Relaxed crystal structures

CaRh2Ga2 (Fddd), relaxed in r2SCAN:
{"group": "Fddd", "origin": 2, "cell": {"a": 5.446, "b": 10.402, "c": 13.547}, "sites": [["Ca", "8a", 0.125, 0.125, 0.125], ["Rh", "16g", 0.125, 0.125, 0.5116], ["Ga", "16f", 0.125, 0.4414, 0.125]]}

Mo6RhGa (Pm-3), relaxed in r2SCAN:
{"group": "Pm-3", "cell": {"a": 4.948}, "sites": [["Ga", "1a", 0, 0, 0], ["Rh", "1b", 0.5, 0.5, 0.5], ["Mo", "6f", 0.2472, 0, 0.5]]}

W7Rh2Ga (P4/mmm), relaxed in r2SCAN:
{"group": "P4/mmm", "cell": {"a": 3.167, "c": 15.275}, "sites": [["Ga", "1a", 0, 0, 0], ["Rh", "2h", 0.5, 0.5, 0.0918], ["W", "2g", 0, 0, 0.1932], ["W", "2h", 0.5, 0.5, 0.2928], ["W", "2g", 0, 0, 0.3965], ["W", "1d", 0.5, 0.5, 0.5]]}

W4Rh (P4/mmm), no spin, relaxed in r2SCAN:
{"group": "P4/mmm", "cell": {"a": 3.228, "c": 14.915}, "sites": [["W", "1a", 0, 0, 0], ["Rh", "2h", 0.5, 0.5, 0.0904], ["W", "2g", 0, 0, 0.1884], ["W", "2h", 0.5, 0.5, 0.2898], ["W", "2g", 0, 0, 0.3955], ["W", "1d", 0.5, 0.5, 0.5]]}

Fe7Rh2Ga (P4/mmm), relaxed in r2SCAN:
{"group": "P4/mmm", "cell": {"a": 2.916, "c": 14.597}, "sites": [["Ga", "1a", 0, 0, 0], ["Rh", "2h", 0.5, 0.5, 0.1055], ["Fe", "2g", 0, 0, 0.2118], ["Fe", "2h", 0.5, 0.5, 0.3089], ["Fe", "2g", 0, 0, 0.4041], ["Fe", "1d", 0.5, 0.5, 0.5]]}

Fe7Rh2Ga (P4/mmm), relaxed in PBEsol:
{"group": "P4/mmm", "cell": {"a": 2.857, "c": 14.529}, "sites": [["Ga", "1a", 0, 0, 0], ["Rh", "2h", 0.5, 0.5, 0.1083], ["Fe", "2g", 0, 0, 0.2169], ["Fe", "2h", 0.5, 0.5, 0.3118], ["Fe", "2g", 0, 0, 0.4061], ["Fe", "1d", 0.5, 0.5, 0.5]]}

Ni5Rh2Ga (P4/mmm), relaxed in r2SCAN:
{"group": "P4/mmm", "cell": {"a": 3.581, "c": 7.411}, "sites": [["Ga", "1a", 0, 0, 0], ["Rh", "1c", 0.5, 0.5, 0], ["Ni", "4i", 0, 0.5, 0.2593], ["Ni", "1b", 0, 0, 0.5], ["Rh", "1d", 0.5, 0.5, 0.5]]}

Ni5Rh2Ga (P4/mmm), relaxed in r2SCAN:
{"group": "P4/mmm", "cell": {"a": 2.949, "c": 10.881}, "sites": [["Ga", "1a", 0, 0, 0], ["Rh", "2h", 0.5, 0.5, 0.1376], ["Ni", "2g", 0, 0, 0.2767], ["Ni", "2h", 0.5, 0.5, 0.3841], ["Ni", "1b", 0, 0, 0.5]]}

Ni8RhGa (Cmmm), relaxed in r2SCAN:
{"group": "Cmmm", "cell": {"a": 3.532, "b": 17.944, "c": 3.53}, "sites": [["Ga", "2a", 0, 0, 0], ["Rh", "2c", 0.5, 0, 0.5], ["Ni", "4i", 0, 0.3924, 0], ["Ni", "4j", 0, 0.1075, 0.5], ["Ni", "4i", 0, 0.2029, 0], ["Ni", "4j", 0, 0.2976, 0.5]]}

Ni8RhGa (Cmmm), relaxed in PBEsol:
{"group": "Cmmm", "cell": {"a": 3.51, "b": 17.81, "c": 3.529}, "sites": [["Ga", "2a", 0, 0, 0], ["Rh", "2c", 0.5, 0, 0.5], ["Ni", "4i", 0, 0.3925, 0], ["Ni", "4j", 0, 0.1073, 0.5], ["Ni", "4i", 0, 0.2028, 0], ["Ni", "4j", 0, 0.2977, 0.5]]}

Ca2Ni7Rh3 (P6/mmm), relaxed in r2SCAN:
{"group": "P6/mmm", "cell": {"a": 5.085, "c": 7.822}, "sites": [["Rh", "3f", 0.5, 0, 0], ["Ni", "3g", 0.5, 0, 0.5], ["Ca", "2e", 0, 0, 0.2465], ["Ni", "4h", "1/3", "2/3", 0.2604]]}

Ca4Ni3Rh3Ga2 (R-3m), relaxed in r2SCAN:
{"group": "R-3m", "cell": {"a": 5.419, "c": 24.046}, "sites": [["Rh", "9e", 0.5, 0, 0], ["Ni", "9d", 0.5, 0, 0.5], ["Ga", "6c", 0, 0, 0.2469], ["Ca", "6c", 0, 0, 0.0628], ["Ca", "6c", 0, 0, 0.4358]]}

Ca4Rh3Cu3Ga2 (R-3m), relaxed in r2SCAN:
{"group": "R-3m", "cell": {"a": 5.467, "c": 24.806}, "sites": [["Rh", "9e", 0.5, 0, 0], ["Cu", "9d", 0.5, 0, 0.5], ["Ga", "6c", 0, 0, 0.2507], ["Ca", "6c", 0, 0, 0.0597], ["Ca", "6c", 0, 0, 0.4327]]}

Ca5Ni6Rh6Ga7 (R-3m), relaxed in r2SCAN:
{"group": "R-3m", "cell": {"a": 5.427, "c": 45.785}, "sites": [["Ca", "3a", 0, 0, 0], ["Ca", "6c", 0, 0, 0.0797], ["Ca", "6c", 0, 0, 0.1519], ["Ga", "3b", 0, 0, 0.5], ["Ga", "6c", 0, 0, 0.3331], ["Ga", "6c", 0, 0, 0.4135], ["Ga", "6c", 0, 0, 0.2537], ["Ni", "18h", 0.4989, 0.5011, 0.04], ["Rh", "18h", 0.5014, 0.4986, 0.1223]]}
